Relaxed structures: R-3m AgScO2(0001) on P63mc ZnO(0001)A

4 cells of AgScO2(0001) on 4 of ZnO(0001)A, with [2-1-10] along [11-20]; the film is strained by +1.0% and +1.0% in the plane and −0.3% along its normal. The learned potential PET-MAD placed the film on the substrate, for up to three pairs of terminations. DFT then relaxed up to 6 Å on each side of the interface, with the rest of the substrate held and the rest of the film rigid, and the same atoms of each slab alone.

The strained slab of R-3m AgScO2(0001) alone (12 Ag, 24 O and 12 Sc atoms), relaxed in r2SCAN+rVV10:
48
Lattice="6.4641 0 0 -3.232 5.5981 0 0 0 30.24" pbc="T T F"
Ag -1.541 2.717 6.498
Ag 0.075 5.516 6.498
O 3.219 1.836 7.876
O -1.629 4.635 7.876
O -0.058 1.862 7.977
O 1.558 4.661 7.977
Sc 1.558 0.928 8.886
Sc 3.174 3.727 8.886
Sc 4.833 0.904 9.041
Sc -0.015 3.703 9.041
O 3.163 0.002 9.975
O 1.612 2.763 9.96
O 4.779 2.801 9.975
O 3.228 5.562 9.96
Ag 1.583 2.779 12.034
Ag 4.815 2.779 12.034
Ag -0.033 5.578 12.034
Ag 3.199 5.578 12.034
O 1.584 2.779 14.102
O 4.816 2.779 14.102
O -0.032 5.578 14.102
O 3.2 5.578 14.102
Sc -0.031 1.846 15.119
Sc 3.201 1.846 15.119
Sc -1.647 4.645 15.119
Sc 1.585 4.645 15.119
O 1.585 0.913 16.138
O 4.817 0.913 16.138
O -0.031 3.712 16.138
O 3.201 3.712 16.138
Ag 1.583 0.913 18.205
Ag 4.815 0.913 18.205
Ag -0.033 3.712 18.205
Ag 3.199 3.712 18.205
O 1.616 0.897 20.261
O 4.799 0.928 20.269
O -0.049 3.727 20.269
O 3.232 3.696 20.261
Sc 1.572 2.791 21.211
Sc 3.188 5.59 21.211
Sc 4.844 2.768 21.332
Sc -0.004 5.567 21.332
O -0.016 1.84 22.254
O 3.191 1.856 22.339
O 1.6 4.639 22.254
O -1.657 4.655 22.339
Ag 1.496 0.974 23.705
Ag 3.112 3.772 23.705

The interface (12 Ag, 60 O, 12 Sc and 36 Zn atoms), relaxed in r2SCAN+rVV10:
120
Lattice="6.4641 0 0 -3.232 5.5981 0 0 0 56" pbc="T T F"
O 1.612 0.902 7.409
O -0.032 3.749 7.414
O 3.259 3.75 7.412
Zn -1.618 4.667 7.918
Zn 0.236 2.005 7.99
Zn 2.99 2.005 7.987
Zn 1.613 4.393 7.981
O -0.012 1.861 9.93
O 3.242 1.861 9.926
O 1.615 4.678 9.923
O -1.617 4.666 9.967
Zn 1.615 0.912 10.566
Zn 4.846 0.931 10.569
Zn -0.019 3.743 10.565
Zn 3.249 3.742 10.564
O 1.616 0.933 12.536
O 4.848 0.933 12.536
O 0 3.732 12.536
O 3.232 3.732 12.536
Zn 0 1.866 13.161
Zn 3.232 1.866 13.161
Zn -1.616 4.665 13.161
Zn 1.616 4.665 13.161
O 0 1.866 15.136
O 3.232 1.866 15.136
O -1.616 4.665 15.136
O 1.616 4.665 15.136
Zn 1.616 0.933 15.762
Zn 4.848 0.933 15.762
Zn 0 3.732 15.762
Zn 3.232 3.732 15.762
O 1.616 0.933 17.737
O 4.848 0.933 17.737
O 0 3.732 17.737
O 3.232 3.732 17.737
Zn 0 1.866 18.363
Zn 3.232 1.866 18.363
Zn -1.616 4.665 18.363
Zn 1.616 4.665 18.363
O 0 1.866 20.338
O 3.232 1.866 20.338
O -1.616 4.665 20.338
O 1.616 4.665 20.338
Zn 1.616 0.933 20.964
Zn 4.848 0.933 20.964
Zn 0 3.732 20.964
Zn 3.232 3.732 20.964
O 1.616 0.933 22.939
O 4.848 0.933 22.939
O 0 3.732 22.939
O 3.232 3.732 22.939
Zn 0 1.866 23.565
Zn 3.232 1.866 23.565
Zn -1.616 4.665 23.565
Zn 1.616 4.665 23.565
O 0.033 1.848 25.539
O 1.627 4.657 25.524
O 3.192 1.855 25.552
O -1.625 4.708 25.553
Zn 4.846 0.949 26.076
Zn -0.016 3.725 26.081
Zn 3.251 3.723 26.134
Zn 1.61 0.939 26.328
O 4.845 0.903 28.026
O 0.019 3.748 28.035
O 3.218 3.745 28.122
O 1.599 0.95 28.368
Zn 1.601 4.671 28.438
Zn -0.077 1.907 28.857
Zn 3.344 1.907 28.862
Zn -1.595 4.559 28.861
O -1.457 2.685 30
Ag 3.887 1.312 31.305
Ag -0.88 4.326 31.31
O 2.346 0.457 32.697
O 3.91 3.286 32.845
O 5.475 0.509 32.891
O 0.63 3.32 32.891
Sc 2.257 2.401 33.785
Sc -2.615 5.158 33.791
Sc -0.946 2.358 33.896
Sc 0.694 5.142 33.936
O 0.706 1.403 34.857
O 3.845 1.438 34.883
O 2.306 4.211 34.876
O -0.986 4.265 34.884
Ag 0.665 1.427 36.929
Ag 3.897 1.427 36.929
Ag -0.951 4.226 36.929
Ag 2.281 4.226 36.929
O 0.666 1.427 38.997
O 3.898 1.427 38.997
O -0.95 4.226 38.997
O 2.282 4.226 38.997
Sc 2.282 0.494 40.014
Sc 5.514 0.494 40.014
Sc 0.666 3.293 40.014
Sc 3.898 3.293 40.014
O -0.949 2.36 41.033
O 2.283 2.36 41.033
O -2.565 5.158 41.033
O 0.667 5.158 41.033
Ag -0.951 2.36 43.101
Ag 2.281 2.36 43.101
Ag -2.567 5.159 43.101
Ag 0.665 5.159 43.101
O -0.918 2.344 45.156
O 2.265 2.375 45.164
O 0.698 5.143 45.156
O -2.583 5.174 45.164
Sc 3.885 1.438 46.106
Sc -0.963 4.237 46.106
Sc 0.694 1.416 46.227
Sc 2.31 4.215 46.227
O 2.298 0.488 47.15
O 3.914 3.287 47.15
O 5.505 0.504 47.234
O 0.657 3.303 47.234
Ag -1.038 2.42 48.6
Ag 0.578 5.219 48.6
